Relaxed surfaces of TlNb12Te16 (P-3)

Miller indices refer to the conventional cell with roughly a = 10.7 Å, c = 7.3 Å. A slab's termination, or an adsorbate's site, needn't be the most stable one. Unless it was free, the lattice is the bulk crystal's, which may come from another functional.

A (10-10) slab with Nb8Te12 beyond the crystal's formula (Nb20Te28Tl), relaxed in r2SCAN+rVV10:
49
Lattice="7.3107 0 0 0 10.7471 0 0 0 28.3375" pbc="T T F"
Te 0.927 3.322 7.366
Te 4.581 3.313 7.374
Te 2.756 0.051 7.767
Te 6.412 0.054 7.769
Te 2.762 6.775 7.992
Te 6.404 6.773 7.983
Nb 0.925 8.768 8.652
Nb 4.587 8.782 8.685
Nb 6.413 4.001 9.348
Nb 2.751 4 9.353
Nb 4.576 1.546 9.495
Nb 0.932 1.556 9.487
Nb 2.77 7.7 10.667
Nb 6.406 7.706 10.657
Te 0.924 5.485 11.049
Te 4.583 5.476 11.05
Te 0.953 9.764 11.176
Te 4.589 9.776 11.243
Te 6.407 2.246 11.495
Te 2.752 2.251 11.502
Nb 2.747 4.746 13.2
Nb 6.403 4.738 13.202
Te 6.386 7.482 13.646
Te 2.738 7.498 13.653
Tl 0 0 14.169
Te 4.572 3.25 14.684
Te 0.925 3.265 14.691
Nb 0.908 6.009 15.136
Nb 4.563 6.002 15.137
Te 0.903 8.502 16.843
Te 4.559 8.496 16.836
Te 2.722 0.971 17.094
Te 6.358 0.983 17.161
Te 2.728 5.271 17.287
Te 6.387 5.262 17.288
Nb 0.905 3.041 17.68
Nb 4.54 3.047 17.671
Nb 2.734 9.201 18.843
Nb 6.379 9.191 18.851
Nb 0.897 6.746 18.989
Nb 4.56 6.747 18.985
Nb 2.724 1.965 19.652
Nb 6.385 1.979 19.685
Te 4.549 3.972 20.346
Te 0.906 3.974 20.354
Te 0.899 10.693 20.568
Te 4.555 10.696 20.571
Te 2.73 7.434 20.963
Te 6.383 7.426 20.972

A (10-10) slab with Nb4Te8Tl beyond the crystal's formula (Nb40Te56Tl4), relaxed in r2SCAN+rVV10:
100
Lattice="10.7471 0 0 0 14.6215 0 0 0 33.3946" pbc="T T F"
Tl 10.291 0.916 7.909
Te 8.667 2.783 9.897
Te 8.7 6.406 9.886
Te 8.691 10.016 9.893
Te 8.676 13.64 9.883
Te 5.407 0.898 10.312
Te 5.427 4.566 10.306
Te 5.423 8.208 10.292
Te 5.429 11.854 10.304
Te 1.456 0.904 10.516
Te 1.398 4.567 10.517
Te 1.393 8.217 10.513
Te 1.397 11.839 10.516
Nb 3.415 2.768 11.224
Nb 3.39 6.398 11.185
Nb 3.405 10.02 11.218
Nb 3.401 13.646 11.189
Nb 9.339 0.893 11.852
Nb 9.374 4.597 11.876
Nb 9.369 8.207 11.884
Nb 9.373 11.834 11.872
Nb 6.92 2.716 12.031
Nb 6.944 6.393 12.016
Nb 6.936 10.029 12.023
Nb 6.933 13.709 12.02
Nb 2.344 0.907 13.207
Nb 2.331 4.537 13.197
Nb 2.338 8.219 13.186
Nb 2.333 11.85 13.197
Te 0.098 2.718 13.567
Te 0.114 6.388 13.586
Te 0.103 10.039 13.586
Te 0.108 13.704 13.566
Te 4.391 6.36 13.708
Te 4.396 13.667 13.712
Te 4.409 2.725 13.78
Te 4.407 10.032 13.775
Te 7.619 0.903 14.026
Te 7.626 4.56 14.021
Te 7.618 8.214 14.036
Te 7.627 11.868 14.018
Nb 10.118 0.906 15.732
Nb 10.118 4.558 15.728
Nb 10.109 8.22 15.735
Nb 10.118 11.88 15.731
Te 2.114 0.923 16.176
Te 2.124 4.568 16.183
Te 2.108 8.239 16.177
Te 2.124 11.887 16.184
Tl 5.374 0 16.697
Tl 5.374 7.311 16.697
Te 8.623 2.735 17.21
Te 8.639 6.382 17.217
Te 8.623 10.053 17.212
Te 8.633 13.699 17.218
Nb 0.629 2.742 17.664
Nb 0.638 6.402 17.66
Nb 0.629 10.064 17.667
Nb 0.629 13.716 17.662
Te 3.12 2.754 19.377
Te 3.129 6.407 19.359
Te 3.121 10.061 19.374
Te 3.128 13.718 19.368
Te 6.34 4.59 19.62
Te 6.338 11.896 19.614
Te 6.352 0.954 19.683
Te 6.356 8.262 19.686
Te 10.639 0.917 19.828
Te 10.644 4.582 19.809
Te 10.634 8.233 19.809
Te 10.649 11.903 19.827
Nb 8.414 2.771 20.198
Nb 8.409 6.403 20.208
Nb 8.416 10.084 20.197
Nb 8.404 13.715 20.187
Nb 3.814 0.913 21.374
Nb 3.811 4.592 21.372
Nb 3.803 8.229 21.379
Nb 3.827 11.906 21.364
Nb 1.374 2.787 21.523
Nb 1.379 6.414 21.511
Nb 1.373 10.024 21.519
Nb 1.408 13.728 21.542
Nb 7.346 0.976 22.206
Nb 7.342 4.601 22.177
Nb 7.357 8.223 22.209
Nb 7.332 11.853 22.171
Te 9.35 2.782 22.878
Te 9.354 6.405 22.881
Te 9.349 10.054 22.878
Te 9.291 13.718 22.879
Te 5.319 2.767 23.091
Te 5.324 6.413 23.103
Te 5.32 10.056 23.089
Te 5.34 13.724 23.083
Te 2.072 0.982 23.512
Te 2.056 4.606 23.502
Te 2.048 8.216 23.509
Te 2.081 11.839 23.497
Tl 0.456 13.706 25.486

A (10-10) slab with Nb4Te12Tl beyond the crystal's formula (Nb40Te60Tl4), relaxed in r2SCAN+rVV10:
104
Lattice="7.3107 0 0 0 21.4943 0 0 0 33.3946" pbc="T T F"
Tl 6.366 0.684 7.393
Te 0.507 3.456 8.037
Te 4.993 3.485 8.047
Te 0.92 19.389 9.884
Te 4.578 19.383 9.893
Te 0.927 8.712 9.956
Te 4.577 8.706 9.961
Te 2.749 5.483 10.29
Te 2.753 16.132 10.304
Te 6.409 16.131 10.299
Te 6.407 5.575 10.378
Te 2.753 1.325 10.477
Te 2.759 12.121 10.547
Te 6.402 12.118 10.539
Te 6.403 1.232 10.618
Nb 0.873 3.35 11.004
Nb 4.626 3.358 11.027
Nb 0.922 14.112 11.202
Nb 4.585 14.126 11.234
Nb 2.751 9.376 11.944
Nb 6.41 9.379 11.937
Nb 2.745 20.081 11.86
Nb 6.409 20.051 11.884
Nb 0.915 17.635 12.02
Nb 4.586 17.625 12.028
Nb 0.94 6.929 12.075
Nb 4.56 6.917 12.076
Nb 2.758 2.274 13.105
Nb 6.399 2.285 13.161
Nb 2.767 13.053 13.219
Nb 6.408 13.058 13.209
Te 0.925 0.079 13.557
Te 4.57 0.072 13.556
Te 0.943 4.346 13.594
Te 4.572 4.354 13.631
Te 0.922 10.847 13.627
Te 4.584 10.843 13.622
Te 0.952 15.116 13.723
Te 4.588 15.126 13.791
Te 2.749 18.343 14.022
Te 6.403 18.319 14.043
Te 2.75 7.607 14.101
Te 6.398 7.606 14.086
Nb 2.745 20.866 15.7
Nb 6.398 20.86 15.695
Nb 2.761 10.105 15.767
Nb 6.392 10.096 15.77
Te 2.736 2.131 16.113
Te 6.382 2.112 16.129
Te 6.391 12.846 16.199
Te 2.74 12.862 16.204
Tl 0 5.374 16.697
Tl 0 16.121 16.697
Te 0.92 19.396 17.196
Te 4.571 19.38 17.191
Te 0.929 8.635 17.266
Te 4.574 8.616 17.281
Nb 4.55 0.642 17.627
Nb 0.919 0.651 17.625
Nb 0.913 11.381 17.699
Nb 4.566 11.375 17.695
Te 0.913 3.141 19.309
Te 4.56 3.14 19.294
Te 0.908 13.922 19.352
Te 4.562 13.899 19.373
Te 2.723 17.115 19.604
Te 6.359 17.125 19.672
Te 2.738 6.393 19.764
Te 6.367 6.402 19.801
Te 2.741 10.676 19.839
Te 6.386 10.668 19.837
Te 2.727 21.398 19.772
Te 6.389 21.395 19.768
Nb 0.912 8.462 20.233
Nb 0.903 19.183 20.185
Nb 4.544 19.189 20.175
Nb 4.552 8.473 20.29
Nb 2.751 3.83 21.319
Nb 6.371 3.818 21.319
Nb 2.725 14.616 21.367
Nb 6.395 14.607 21.375
Nb 0.901 1.368 21.457
Nb 4.56 1.372 21.45
Nb 0.902 12.19 21.511
Nb 4.566 12.16 21.535
Nb 2.726 18.115 22.16
Nb 6.388 18.13 22.193
Nb 2.685 7.389 22.368
Nb 6.438 7.397 22.39
Te 0.908 9.515 22.776
Te 4.552 20.12 22.847
Te 4.558 9.422 22.917
Te 0.909 20.123 22.856
Te 0.904 5.172 23.016
Te 4.562 5.264 23.104
Te 0.901 16.11 23.096
Te 4.558 16.109 23.09
Te 2.734 2.041 23.434
Te 6.383 2.035 23.438
Te 2.733 12.859 23.502
Te 6.391 12.852 23.511
Te 2.318 7.262 25.347
Te 6.804 7.291 25.358
Tl 0.944 10.063 26.001

A (10-10) slab with Nb16Te28 beyond the crystal's formula (Nb40Te60Tl2), relaxed in r2SCAN+rVV10:
102
Lattice="7.3107 0 0 0 21.4943 0 0 0 32.2058" pbc="T T F"
Te 1.382 19.607 7.505
Te 4.134 19.593 7.508
Te 0.923 13.992 9.293
Te 4.577 13.985 9.301
Te 0.924 3.344 9.374
Te 4.58 3.335 9.381
Te 6.409 0.104 9.679
Te 2.753 10.748 9.713
Te 6.41 10.751 9.719
Te 2.75 0.229 9.789
Te 6.403 17.445 9.873
Te 2.76 6.741 9.967
Te 6.402 6.742 9.959
Te 2.752 17.341 9.982
Nb 0.989 19.47 10.383
Nb 4.515 19.48 10.401
Nb 0.925 8.734 10.619
Nb 4.583 8.749 10.655
Nb 2.747 14.683 11.283
Nb 6.409 14.702 11.262
Nb 2.75 3.999 11.362
Nb 6.41 3.997 11.36
Nb 0.932 12.248 11.432
Nb 4.57 12.239 11.44
Nb 4.61 1.543 11.496
Nb 0.89 1.553 11.488
Nb 2.757 18.389 12.539
Nb 6.399 18.393 12.491
Nb 2.772 7.674 12.639
Nb 6.404 7.681 12.631
Te 0.91 16.198 12.947
Te 4.585 16.191 12.946
Te 0.924 5.472 13.044
Te 4.582 5.46 13.047
Te 0.925 20.457 12.986
Te 4.587 20.465 13.017
Te 0.953 9.736 13.139
Te 4.589 9.751 13.21
Te 2.749 12.956 13.449
Te 6.404 12.964 13.428
Te 2.746 2.223 13.504
Te 6.403 2.23 13.518
Nb 2.746 15.498 15.087
Nb 6.397 15.489 15.093
Nb 2.742 4.724 15.186
Nb 6.411 4.719 15.189
Te 6.381 18.24 15.5
Te 2.736 18.256 15.524
Te 2.743 7.482 15.621
Te 6.388 7.467 15.615
Tl 0 0 16.103
Tl 0 10.747 16.103
Te 0.923 14.027 16.59
Te 4.568 14.012 16.585
Te 4.574 3.239 16.682
Te 0.93 3.254 16.706
Nb 0.899 16.775 17.017
Nb 4.569 16.77 17.02
Nb 0.913 6.005 17.112
Nb 4.565 5.996 17.119
Te 0.908 19.265 18.687
Te 4.565 19.272 18.702
Te 0.907 8.531 18.778
Te 4.562 8.538 18.757
Te 2.722 11.743 18.995
Te 6.357 11.759 19.066
Te 2.724 1.029 19.189
Te 6.386 1.038 19.22
Te 2.729 16.034 19.159
Te 6.387 16.022 19.162
Te 2.726 5.303 19.26
Te 6.4 5.296 19.258
Nb 0.907 13.813 19.575
Nb 4.538 13.821 19.567
Nb 0.912 3.101 19.714
Nb 4.554 3.105 19.667
Nb 6.421 19.941 20.718
Nb 2.7 19.951 20.71
Nb 6.379 9.246 20.774
Nb 2.741 9.255 20.766
Nb 0.9 17.497 20.846
Nb 4.561 17.495 20.844
Nb 0.902 6.793 20.944
Nb 4.564 6.811 20.922
Nb 2.728 12.746 21.551
Nb 6.386 12.761 21.587
Nb 2.796 2.015 21.805
Nb 6.322 2.024 21.822
Te 4.559 4.153 22.224
Te 0.909 14.752 22.247
Te 4.551 14.753 22.238
Te 0.908 4.049 22.333
Te 4.561 21.265 22.417
Te 0.901 10.743 22.487
Te 4.557 10.747 22.493
Te 0.902 21.39 22.527
Te 2.731 18.159 22.824
Te 6.387 18.15 22.832
Te 2.734 7.51 22.905
Te 6.388 7.502 22.913
Te 3.176 1.901 24.698
Te 5.928 1.887 24.701

A (10-10) slab with Nb4Te10Tl beyond the crystal's formula (Nb40Te58Tl4), relaxed in r2SCAN+rVV10:
102
Lattice="10.7471 0 0 0 14.6215 0 0 0 33.3946" pbc="T T F"
Tl 0.898 13.689 7.75
Te 3.83 13.699 8.143
Te 8.666 2.766 9.929
Te 8.679 6.384 9.911
Te 8.67 10.013 9.932
Te 8.679 13.7 9.932
Te 5.476 0.948 10.316
Te 5.425 4.567 10.309
Te 5.427 8.204 10.308
Te 5.477 11.829 10.32
Te 1.327 0.961 10.524
Te 1.376 4.559 10.535
Te 1.377 8.213 10.517
Te 1.329 11.815 10.529
Nb 3.376 13.699 11.04
Nb 3.392 2.72 11.192
Nb 3.371 6.387 11.186
Nb 3.393 10.048 11.188
Nb 9.345 0.934 11.895
Nb 9.355 4.584 11.916
Nb 9.358 8.185 11.908
Nb 9.344 11.848 11.901
Nb 6.913 6.381 12.037
Nb 6.878 13.703 12.025
Nb 6.92 2.838 12.074
Nb 6.917 9.944 12.071
Nb 2.302 0.944 13.158
Nb 2.308 4.551 13.201
Nb 2.311 8.21 13.183
Nb 2.3 11.828 13.165
Te 0.082 2.742 13.6
Te 0.11 6.387 13.594
Te 0.08 10.031 13.589
Te 0.092 13.705 13.565
Te 4.342 13.684 13.621
Te 4.372 6.363 13.709
Te 4.382 10.03 13.749
Te 4.384 2.735 13.752
Te 7.584 0.916 14.034
Te 7.58 11.871 14.034
Te 7.62 4.589 14.092
Te 7.615 8.19 14.081
Nb 10.105 0.899 15.74
Nb 10.119 4.578 15.744
Nb 10.108 8.202 15.729
Nb 10.102 11.892 15.72
Te 2.112 0.926 16.154
Te 2.124 4.572 16.189
Te 2.108 8.233 16.152
Te 2.111 11.883 16.159
Tl 5.374 0 16.697
Tl 5.374 7.311 16.697
Te 8.636 2.739 17.236
Te 8.639 6.388 17.242
Te 8.623 10.049 17.205
Te 8.636 13.695 17.241
Nb 0.645 2.73 17.674
Nb 0.639 6.419 17.666
Nb 0.628 10.043 17.651
Nb 0.642 13.723 17.654
Te 3.132 6.432 19.314
Te 3.127 10.032 19.303
Te 3.167 2.751 19.361
Te 3.163 13.705 19.361
Te 6.365 4.591 19.646
Te 6.363 11.886 19.642
Te 6.375 8.258 19.686
Te 6.405 0.937 19.774
Te 10.655 0.916 19.829
Te 10.667 4.591 19.805
Te 10.637 8.235 19.8
Te 10.665 11.88 19.794
Nb 8.448 2.793 20.23
Nb 8.436 6.411 20.212
Nb 8.439 10.07 20.194
Nb 8.445 13.678 20.236
Nb 3.83 4.678 21.323
Nb 3.827 11.784 21.32
Nb 3.869 0.918 21.369
Nb 3.834 8.24 21.358
Nb 1.403 2.773 21.493
Nb 1.389 6.437 21.487
Nb 1.392 10.038 21.478
Nb 1.402 13.687 21.499
Nb 7.354 4.574 22.206
Nb 7.376 8.234 22.208
Nb 7.355 11.902 22.203
Nb 7.371 0.922 22.355
Te 9.418 2.807 22.865
Te 9.37 6.409 22.878
Te 9.371 10.062 22.86
Te 9.42 13.66 22.87
Te 5.27 2.792 23.075
Te 5.32 6.418 23.086
Te 5.322 10.055 23.085
Te 5.271 13.673 23.079
Te 2.068 0.922 23.463
Te 2.077 4.608 23.463
Te 2.068 8.238 23.483
Te 2.081 11.856 23.466
Te 6.917 0.922 25.252
Tl 9.849 0.932 25.644

A (10-10) slab with Nb14Te24 beyond the crystal's formula (Nb38Te56Tl2), relaxed in r2SCAN+rVV10:
96
Lattice="10.7471 0 0 0 14.6215 0 0 0 28.3375" pbc="T T F"
Te 3.406 6.384 7.349
Te 3.459 2.7 7.392
Te 3.456 10.079 7.391
Te 3.422 13.701 7.387
Te 0.138 4.558 7.748
Te 0.138 0.933 7.815
Te 0.14 8.211 7.752
Te 0.131 11.848 7.821
Te 6.821 4.555 8.009
Te 6.821 8.216 7.997
Te 6.909 0.868 8.1
Te 6.909 11.901 8.108
Nb 8.853 2.774 8.701
Nb 8.832 6.386 8.654
Nb 8.855 9.989 8.699
Nb 4.074 4.576 9.349
Nb 4.072 8.194 9.34
Nb 4.136 0.88 9.392
Nb 4.132 11.902 9.393
Nb 1.594 13.704 9.449
Nb 1.627 2.68 9.456
Nb 1.62 6.374 9.456
Nb 1.625 10.109 9.456
Nb 7.714 1.086 10.686
Nb 7.733 4.53 10.683
Nb 7.746 8.229 10.668
Nb 7.716 11.695 10.695
Te 9.658 13.702 10.916
Te 5.482 2.767 11.092
Te 5.528 6.391 11.055
Te 5.491 10.003 11.079
Te 5.605 13.702 11.066
Te 9.804 6.357 11.174
Te 9.846 2.76 11.26
Te 9.849 10.013 11.255
Te 2.279 0.89 11.483
Te 2.286 4.565 11.469
Te 2.278 8.216 11.459
Te 2.283 11.891 11.486
Nb 4.738 0.902 13.196
Nb 4.742 4.587 13.198
Nb 4.741 8.206 13.203
Nb 4.771 11.871 13.17
Te 7.495 8.23 13.648
Te 7.483 0.956 13.689
Te 7.493 4.569 13.676
Te 7.519 11.867 13.69
Tl 0 0 14.169
Tl 0 7.311 14.169
Te 3.229 2.754 14.647
Te 3.264 13.665 14.649
Te 3.252 6.391 14.69
Te 3.254 10.052 14.662
Nb 6.006 6.415 15.134
Nb 6.006 10.035 15.14
Nb 6.009 13.72 15.142
Nb 5.976 2.75 15.168
Te 8.464 2.73 16.852
Te 8.469 6.406 16.879
Te 8.461 10.056 16.868
Te 8.469 13.732 16.854
Te 0.899 4.608 17.082
Te 0.901 11.862 17.077
Te 0.943 8.264 17.164
Te 5.265 11.855 17.245
Te 5.143 0.919 17.272
Te 5.257 4.619 17.258
Te 5.219 8.23 17.283
Te 1.089 0.919 17.421
Nb 3.031 2.927 17.642
Nb 3.001 6.392 17.67
Nb 3.014 10.092 17.655
Nb 3.033 13.535 17.651
Nb 9.153 0.917 18.888
Nb 6.615 2.72 18.944
Nb 9.122 4.512 18.882
Nb 9.128 8.247 18.881
Nb 9.12 11.942 18.882
Nb 6.611 13.742 18.945
Nb 6.675 6.427 18.997
Nb 6.673 10.045 18.988
Nb 1.892 4.633 19.639
Nb 1.894 11.848 19.637
Nb 1.915 8.235 19.683
Te 3.838 2.72 20.229
Te 3.839 13.753 20.237
Te 3.926 6.406 20.341
Te 3.926 10.067 20.329
Te 10.616 2.773 20.516
Te 10.609 13.689 20.523
Te 10.607 6.411 20.585
Te 10.609 10.064 20.59
Te 7.291 4.543 20.946
Te 7.288 11.921 20.945
Te 7.325 0.921 20.95
Te 7.341 8.238 20.988
